Relaxed structures from a DFT study of the aqueous cleavage of the Ge-Ge bond of GeF3-GeH3 (a cluster model of germanium) by F⁻; 3 further explicit waters

They can include metastable forms and fragments. Learned potentials proposed many of the starting structures.

The reactants' complex (4 F, 2 Ge, 9 H and 3 O atoms, charge -1, singlet), relaxed in B3LYP-D4 in a continuum of water:
18
pbc="F F F"
F -1.097 0.258 -1.664
Ge -1.311 1.252 -0.202
F -2.129 0.062 0.835
F -2.712 2.202 -0.719
Ge 0.632 2.462 0.717
F 1.293 -2.134 0.189
O -0.82 -2.664 -1.255
O 0.011 -1.381 2.32
O 1.963 -0.194 -1.406
H -0.025 3.511 1.614
H 1.313 3.029 -0.526
H 1.417 1.387 1.46
H -1.1 -1.772 -1.514
H -0.009 -2.501 -0.701
H 0.514 -1.665 1.506
H -0.784 -0.95 1.969
H 1.718 -0.931 -0.78
H 1.129 0.031 -1.844

The products' complex (4 F, 2 Ge, 9 H and 3 O atoms, charge -1, singlet), relaxed in B3LYP-D4 in a continuum of water:
18
pbc="F F F"
F 1.296 -1.296 -1.021
Ge -0.28 -2.125 -0.525
F -1.717 -3.091 0.025
F 0.097 -3.396 -1.708
Ge -0.807 1.069 2.248
F 0.434 -2.34 1.09
O 2.106 1.238 -0.477
O -1.309 -0.762 -0.971
O -0.229 1.56 -1.92
H -1.142 1.941 1.027
H 0.655 0.602 2.164
H -0.999 1.897 3.533
H 1.909 1.439 0.452
H 0.635 1.594 -1.444
H 0.005 1.515 -2.859
H 1.913 0.28 -0.566
H -0.829 0.027 -1.335
H -1.738 -0.153 2.287

An intermediate (4 F, 2 Ge, 9 H and 3 O atoms, charge -1, singlet), relaxed in B3LYP-D4 in a continuum of water:
18
pbc="F F F"
F 0.267 0.573 -2.586
Ge -1.049 0.198 -1.274
F -0.551 -1.518 -1.403
F -2.312 0.457 -2.515
Ge -0.314 1.971 0.236
F -2.414 -0.413 -0.085
O 2.6 -0.363 -1.311
O -1.012 -1.551 1.952
O 1.6 -0.875 1.277
H -0.608 1.543 1.678
H -1.146 3.206 -0.148
H 1.179 2.226 0.004
H 2.199 -0.543 -0.432
H 1.86 -0.013 -1.844
H -1.603 -1.193 1.253
H -1.13 -2.512 1.913
H 0.665 -1.115 1.488
H 1.77 -0.077 1.799

An intermediate (4 F, 2 Ge, 9 H and 3 O atoms, charge -1, singlet), relaxed in B3LYP-D4 in a continuum of water:
18
pbc="F F F"
F -0.378 2.378 2.493
Ge 0.148 1.1 1.34
F -1.625 1.189 0.605
F 1.778 0.987 2.299
Ge 1.249 1.613 -0.772
F 1.419 -2.931 -1.12
O -0.304 -0.552 1.958
O -0.698 -2.23 -0.167
O -1.98 -0.289 -1.599
H 0.222 2.135 -1.788
H 1.89 0.31 -1.273
H 2.335 2.667 -0.502
H 0.421 -0.887 2.511
H -0.542 -1.686 0.647
H 0.538 -2.622 -0.722
H -1.162 -1.604 -0.78
H -1.893 0.333 -0.839
H -1.418 0.089 -2.292

An intermediate (4 F, 2 Ge, 9 H and 3 O atoms, charge -1, singlet), relaxed in B3LYP-D4 in a continuum of water:
18
pbc="F F F"
F -0.221 3.103 -0.534
Ge -0.562 1.314 -0.982
F -0.696 -0.483 -1.631
F 0.217 1.678 -2.594
Ge -1.239 0.746 1.305
F -2.224 1.717 -1.678
O 1.529 0.907 -0.505
O 0.035 -2.705 -0.365
O 1.883 -1.249 1
H -0.077 0.989 2.289
H -1.687 -0.724 1.421
H -2.419 1.655 1.711
H 2.033 0.772 -1.324
H 1.687 0.093 0.064
H -0.304 -1.91 -0.842
H -0.705 -3.003 0.184
H 1.537 -1.04 1.882
H 1.212 -1.86 0.598

An intermediate (4 F, 2 Ge, 9 H and 3 O atoms, charge -1, singlet), relaxed in B3LYP-D4 in a continuum of water:
18
pbc="F F F"
F -1.55 -1.436 2.719
Ge -1.095 -0.221 1.51
F -1.989 1.313 1.474
F 0.062 0.502 2.702
Ge 3.309 0.121 0.818
F -2.397 -0.926 0.416
O 0.158 -0.582 0.292
O -0.217 -0.136 -2.155
O -2.725 -0.072 -2.112
H 3.819 1.635 0.864
H 4.466 -0.39 -0.158
H 4.052 -0.317 2.163
H -2.797 -0.34 -1.167
H 1.12 -0.335 0.548
H 0.178 0.724 -2.387
H -0.027 -0.313 -1.139
H -1.263 -0.048 -2.229
H -3.104 0.82 -2.161

A reactant or product on its own (4 F and 1 Ge atoms, singlet), relaxed in B3LYP-D4 in a continuum of water:
5
pbc="F F F"
F 0.315 1.025 -1.342
Ge 0.002 0 -0.001
F -0.857 -1.388 -0.534
F -0.944 0.843 1.158
F 1.485 -0.48 0.719
